Relaxed structures from a DFT study of Ti(cyclo[CCHCHCHCH]) adsorbed on Si/Ti-terminated C54-TiSi2(131) (axes a < b < c)

They can include metastable forms and reference structures, such as a clean host or a free molecule. Learned potentials proposed many of the starting structures, and made any amorphous part.

A slab (C5H4Si48Ti25, net moment 1 μB), relaxed in rev-vdW-DF2 with the first 36 atoms held:
82
Lattice="11.2998 0 0 -0.3276 9.7828 0 0 0 25" pbc="T T F"
Ti 2.534 0.134 6.02
Si -0.004 1.211 6
Si 8.731 2.317 6.04
Ti 6.192 3.394 6.02
Si 3.653 4.472 6
Si 1.088 5.578 6.04
Ti 9.849 6.655 6.02
Si 7.311 7.733 6
Si 4.746 8.839 6.04
Si 6.667 0.95 6.575
Si 4.103 2.057 6.615
Ti 1.564 3.134 6.596
Si 10.325 4.211 6.575
Si 7.76 5.317 6.615
Ti 5.221 6.395 6.596
Si 2.682 7.472 6.575
Si 0.117 8.578 6.615
Ti 8.879 9.656 6.596
Si 4.083 0.167 8.302
Si 1.518 1.274 8.342
Ti 10.279 2.351 8.322
Si 7.74 3.428 8.302
Si 5.175 4.535 8.342
Ti 2.636 5.612 8.322
Si 0.098 6.689 8.302
Si 8.832 7.796 8.342
Ti 6.294 8.873 8.322
Si 8.189 1.013 8.918
Ti 5.651 2.09 8.898
Si 3.112 3.168 8.878
Si 0.547 4.274 8.918
Ti 9.308 5.351 8.898
Si 6.769 6.428 8.878
Si 4.204 7.535 8.918
Ti 1.666 8.612 8.898
Si 10.427 9.69 8.878
Si 0.504 2.4 10.621
Si 4.171 5.643 10.623
Si 7.835 8.904 10.616
Si 5.615 0.242 10.652
Ti 3.038 1.346 10.696
Si 9.242 3.521 10.684
Ti 6.701 4.584 10.681
Si 1.607 6.78 10.68
Ti 10.36 7.849 10.671
Ti 9.721 1.045 11.2
Si 7.218 2.131 11.177
Ti 2.093 4.302 11.236
Si 10.882 5.407 11.176
Ti 5.751 7.553 11.183
Si 3.245 8.682 11.199
Si 0.946 0.003 11.277
Si 4.617 3.244 11.296
Si 8.267 6.521 11.28
Ti 7.137 0.264 12.886
Si 4.703 1.233 12.918
Ti 10.777 3.541 12.882
Si 8.339 4.543 12.899
Ti 3.136 6.801 12.879
Si 0.679 7.81 12.887
Si 5.64 5.742 12.976
Si 9.299 8.991 12.971
Si 1.99 2.517 13.078
Si 11.224 1.071 13.432
Si 8.75 2.097 13.532
Ti 6.204 3.239 13.471
Si 1.056 5.385 13.487
Ti 9.861 6.525 13.453
Si 7.272 7.563 13.48
Si 4.803 8.574 13.489
Ti 2.529 0.013 13.617
Si 3.664 4.446 13.694
Ti 3.818 2.304 15.057
C 2.723 0.468 15.698
H 1.027 1.923 16.022
H 4.461 9.494 16.189
C 2.024 1.585 16.303
C 3.988 0.422 16.395
C 2.861 2.232 17.242
C 4.091 1.511 17.294
H 2.621 3.124 17.819
H 4.947 1.752 17.923

A slab (C5H4Si48Ti25), relaxed in rev-vdW-DF2 with the first 36 atoms held:
82
Lattice="11.2998 0 0 -0.3276 9.7828 0 0 0 25" pbc="T T F"
Ti 2.534 0.134 6.02
Si -0.004 1.211 6
Si 8.731 2.317 6.04
Ti 6.192 3.394 6.02
Si 3.653 4.472 6
Si 1.088 5.578 6.04
Ti 9.849 6.655 6.02
Si 7.311 7.733 6
Si 4.746 8.839 6.04
Si 6.667 0.95 6.575
Si 4.103 2.057 6.615
Ti 1.564 3.134 6.596
Si 10.325 4.211 6.575
Si 7.76 5.317 6.615
Ti 5.221 6.395 6.596
Si 2.682 7.472 6.575
Si 0.117 8.578 6.615
Ti 8.879 9.656 6.596
Si 4.083 0.167 8.302
Si 1.518 1.274 8.342
Ti 10.279 2.351 8.322
Si 7.74 3.428 8.302
Si 5.175 4.535 8.342
Ti 2.636 5.612 8.322
Si 0.098 6.689 8.302
Si 8.832 7.796 8.342
Ti 6.294 8.873 8.322
Si 8.189 1.013 8.918
Ti 5.651 2.09 8.898
Si 3.112 3.168 8.878
Si 0.547 4.274 8.918
Ti 9.308 5.351 8.898
Si 6.769 6.428 8.878
Si 4.204 7.535 8.918
Ti 1.666 8.612 8.898
Si 10.427 9.69 8.878
Si 0.512 2.38 10.63
Si 9.278 3.476 10.621
Ti 6.702 4.568 10.617
Si 4.176 5.661 10.607
Si 7.831 8.926 10.627
Si 5.584 0.263 10.701
Ti 3.043 1.331 10.676
Si 1.616 6.779 10.692
Ti 10.37 7.841 10.668
Si 10.886 5.39 11.15
Si 7.207 2.142 11.204
Ti 2.091 4.306 11.206
Si 3.232 8.673 11.195
Ti 9.71 1.045 11.321
Si 4.609 3.261 11.284
Si 8.26 6.536 11.255
Ti 5.751 7.581 11.295
Si 0.621 9.775 11.279
Si 8.283 4.543 12.665
Si 5.589 5.646 12.842
Ti 7.13 0.294 12.906
Ti 10.769 3.53 12.884
Ti 3.153 6.797 12.907
Si 0.684 7.797 12.934
Si 4.665 1.323 12.967
Si 1.98 2.484 12.974
Si 9.307 8.932 13.014
Ti 9.846 6.421 13.434
Ti 2.531 0.005 13.457
Si 0.025 1.016 13.476
Ti 6.223 3.295 13.479
Si 3.582 4.305 13.527
Si 1.073 5.385 13.481
Si 4.666 8.726 13.533
Si 7.293 7.627 13.581
Si 8.722 2.151 13.678
Ti 8.788 4.368 15.005
C 7.844 6.59 15.089
H 9.964 7.295 15.529
H 5.978 5.476 15.697
C 9.151 6.569 15.72
C 7.044 5.642 15.847
C 9.105 5.708 16.87
C 7.801 5.178 16.965
H 9.937 5.519 17.546
H 7.437 4.502 17.736

A slab (C5H4Si48Ti25), relaxed in rev-vdW-DF2 with the first 36 atoms held:
82
Lattice="11.2998 0 0 -0.3276 9.7828 0 0 0 25" pbc="T T F"
Ti 2.534 0.134 6.02
Si -0.004 1.211 6
Si 8.731 2.317 6.04
Ti 6.192 3.394 6.02
Si 3.653 4.472 6
Si 1.088 5.578 6.04
Ti 9.849 6.655 6.02
Si 7.311 7.733 6
Si 4.746 8.839 6.04
Si 6.667 0.95 6.575
Si 4.103 2.057 6.615
Ti 1.564 3.134 6.596
Si 10.325 4.211 6.575
Si 7.76 5.317 6.615
Ti 5.221 6.395 6.596
Si 2.682 7.472 6.575
Si 0.117 8.578 6.615
Ti 8.879 9.656 6.596
Si 4.083 0.167 8.302
Si 1.518 1.274 8.342
Ti 10.279 2.351 8.322
Si 7.74 3.428 8.302
Si 5.175 4.535 8.342
Ti 2.636 5.612 8.322
Si 0.098 6.689 8.302
Si 8.832 7.796 8.342
Ti 6.294 8.873 8.322
Si 8.189 1.013 8.918
Ti 5.651 2.09 8.898
Si 3.112 3.168 8.878
Si 0.547 4.274 8.918
Ti 9.308 5.351 8.898
Si 6.769 6.428 8.878
Si 4.204 7.535 8.918
Ti 1.666 8.612 8.898
Si 10.427 9.69 8.878
Si 0.516 2.392 10.635
Ti 6.747 4.538 10.585
Si 4.151 5.654 10.56
Si 7.812 8.907 10.611
Si 5.585 0.281 10.701
Ti 3.045 1.344 10.719
Si 9.273 3.498 10.678
Si 1.604 6.793 10.691
Ti 10.339 7.854 10.703
Ti 9.729 1.015 11.217
Si 7.239 2.127 11.216
Si 10.886 5.401 11.172
Ti 5.722 7.593 11.215
Si 3.231 8.688 11.191
Si 0.949 0 11.282
Si 4.63 3.27 11.315
Ti 2.09 4.311 11.252
Si 8.23 6.521 11.3
Si 5.695 5.532 12.612
Si 8.357 4.503 12.845
Ti 7.125 0.249 12.891
Ti 10.787 3.529 12.896
Ti 3.148 6.786 12.862
Si 0.676 7.827 12.936
Si 4.692 1.296 12.998
Si 2.006 2.479 13.04
Si 9.254 8.972 13.018
Ti 9.86 6.505 13.425
Ti 2.543 0.007 13.468
Si 11.251 1.036 13.486
Si 8.763 2.061 13.539
Si 1.037 5.428 13.492
Si 7.204 7.503 13.537
Si 3.584 4.36 13.553
Si 4.728 8.592 13.593
Ti 6.241 3.3 13.655
Ti 5.262 6.097 14.901
C 6.245 4.179 15.62
H 8.117 5.411 15.739
C 7.097 5.246 16.082
H 4.148 3.716 16.329
C 5.022 4.362 16.382
C 6.413 6.074 17.008
C 5.117 5.524 17.192
H 6.799 6.976 17.48
H 4.338 5.929 17.838

A slab (C5H4Si48Ti25), relaxed in rev-vdW-DF2 with the first 36 atoms held:
82
Lattice="11.2998 0 0 -0.3276 9.7828 0 0 0 25" pbc="T T F"
Ti 2.534 0.134 6.02
Si -0.004 1.211 6
Si 8.731 2.317 6.04
Ti 6.192 3.394 6.02
Si 3.653 4.472 6
Si 1.088 5.578 6.04
Ti 9.849 6.655 6.02
Si 7.311 7.733 6
Si 4.746 8.839 6.04
Si 6.667 0.95 6.575
Si 4.103 2.057 6.615
Ti 1.564 3.134 6.596
Si 10.325 4.211 6.575
Si 7.76 5.317 6.615
Ti 5.221 6.395 6.596
Si 2.682 7.472 6.575
Si 0.117 8.578 6.615
Ti 8.879 9.656 6.596
Si 4.083 0.167 8.302
Si 1.518 1.274 8.342
Ti 10.279 2.351 8.322
Si 7.74 3.428 8.302
Si 5.175 4.535 8.342
Ti 2.636 5.612 8.322
Si 0.098 6.689 8.302
Si 8.832 7.796 8.342
Ti 6.294 8.873 8.322
Si 8.189 1.013 8.918
Ti 5.651 2.09 8.898
Si 3.112 3.168 8.878
Si 0.547 4.274 8.918
Ti 9.308 5.351 8.898
Si 6.769 6.428 8.878
Si 4.204 7.535 8.918
Ti 1.666 8.612 8.898
Si 10.427 9.69 8.878
Si 0.516 2.385 10.618
Si 4.17 5.671 10.619
Si 7.829 8.911 10.63
Si 5.609 0.238 10.657
Ti 3.03 1.327 10.651
Si 9.261 3.518 10.685
Ti 6.708 4.586 10.676
Si 1.613 6.777 10.68
Ti 10.368 7.849 10.669
Si 7.202 2.142 11.177
Si 4.594 3.291 11.234
Ti 2.086 4.309 11.217
Si 10.886 5.405 11.184
Si 3.225 8.671 11.184
Si 0.946 0.002 11.312
Ti 9.724 1.044 11.264
Si 8.278 6.514 11.255
Ti 5.731 7.578 11.29
Si 4.585 1.356 12.733
Ti 7.129 0.263 12.92
Ti 10.821 3.539 12.884
Ti 3.153 6.794 12.882
Si 0.702 7.802 12.93
Si 1.99 2.473 13.002
Si 8.32 4.535 12.973
Si 5.605 5.691 12.975
Si 9.358 8.959 12.963
Ti 2.565 0.007 13.447
Ti 6.166 3.207 13.417
Ti 9.878 6.497 13.45
Si 7.387 7.472 13.402
Si 0.034 1.05 13.531
Si 8.783 2.179 13.477
Si 3.612 4.312 13.525
Si 1.105 5.38 13.527
Si 4.703 8.684 13.582
C 7.619 1.689 14.915
Ti 5.358 0.969 15.008
H 6.765 3.753 15.442
C 6.713 2.651 15.592
H 7.831 9.383 15.556
C 7.556 0.489 15.721
C 6.244 2.045 16.811
C 6.74 0.72 16.866
H 5.632 2.539 17.564
H 6.226 9.778 17.656

A slab (C5H4Si48Ti25), relaxed in rev-vdW-DF2 with the first 36 atoms held:
82
Lattice="11.2998 0 0 -0.3276 9.7828 0 0 0 25" pbc="T T F"
Ti 2.534 0.134 6.02
Si -0.004 1.211 6
Si 8.731 2.317 6.04
Ti 6.192 3.394 6.02
Si 3.653 4.472 6
Si 1.088 5.578 6.04
Ti 9.849 6.655 6.02
Si 7.311 7.733 6
Si 4.746 8.839 6.04
Si 6.667 0.95 6.575
Si 4.103 2.057 6.615
Ti 1.564 3.134 6.596
Si 10.325 4.211 6.575
Si 7.76 5.317 6.615
Ti 5.221 6.395 6.596
Si 2.682 7.472 6.575
Si 0.117 8.578 6.615
Ti 8.879 9.656 6.596
Si 4.083 0.167 8.302
Si 1.518 1.274 8.342
Ti 10.279 2.351 8.322
Si 7.74 3.428 8.302
Si 5.175 4.535 8.342
Ti 2.636 5.612 8.322
Si 0.098 6.689 8.302
Si 8.832 7.796 8.342
Ti 6.294 8.873 8.322
Si 8.189 1.013 8.918
Ti 5.651 2.09 8.898
Si 3.112 3.168 8.878
Si 0.547 4.274 8.918
Ti 9.308 5.351 8.898
Si 6.769 6.428 8.878
Si 4.204 7.535 8.918
Ti 1.666 8.612 8.898
Si 10.427 9.69 8.878
Si 0.522 2.389 10.616
Si 4.156 5.654 10.596
Si 7.835 8.896 10.617
Si 5.586 0.271 10.681
Ti 3.045 1.35 10.697
Si 9.276 3.497 10.652
Ti 6.711 4.589 10.691
Si 1.596 6.787 10.673
Ti 10.36 7.852 10.678
Ti 9.733 1.029 11.201
Si 7.24 2.136 11.178
Ti 2.065 4.314 11.214
Si 10.871 5.401 11.178
Ti 5.745 7.584 11.21
Si 3.229 8.674 11.17
Si 4.604 3.278 11.31
Si 8.27 6.515 11.308
Si 0.631 9.779 11.276
Ti 3.138 6.775 12.847
Ti 7.132 0.256 12.875
Si 4.67 1.302 12.942
Ti 10.819 3.518 12.879
Si 5.59 5.757 12.931
Si 0.684 7.804 12.936
Si 8.398 4.488 12.975
Si 9.287 8.984 12.987
Si 2.116 2.529 13.082
Si -0.018 1.035 13.447
Ti 6.245 3.287 13.439
Ti 9.837 6.498 13.449
Si 8.785 2.071 13.533
Si 1.063 5.394 13.502
Si 4.695 8.644 13.471
Ti 2.216 9.781 13.451
Si 7.293 7.627 13.729
Si 3.679 4.387 13.795
Ti 7.077 5.341 15.02
C 4.918 4.341 15.327
H 6.066 2.386 15.508
C 5.953 3.447 15.795
H 4.409 6.405 16.053
C 5.031 5.518 16.16
C 6.646 4.063 16.895
C 6.043 5.324 17.135
H 7.456 3.607 17.462
H 6.316 6.029 17.918
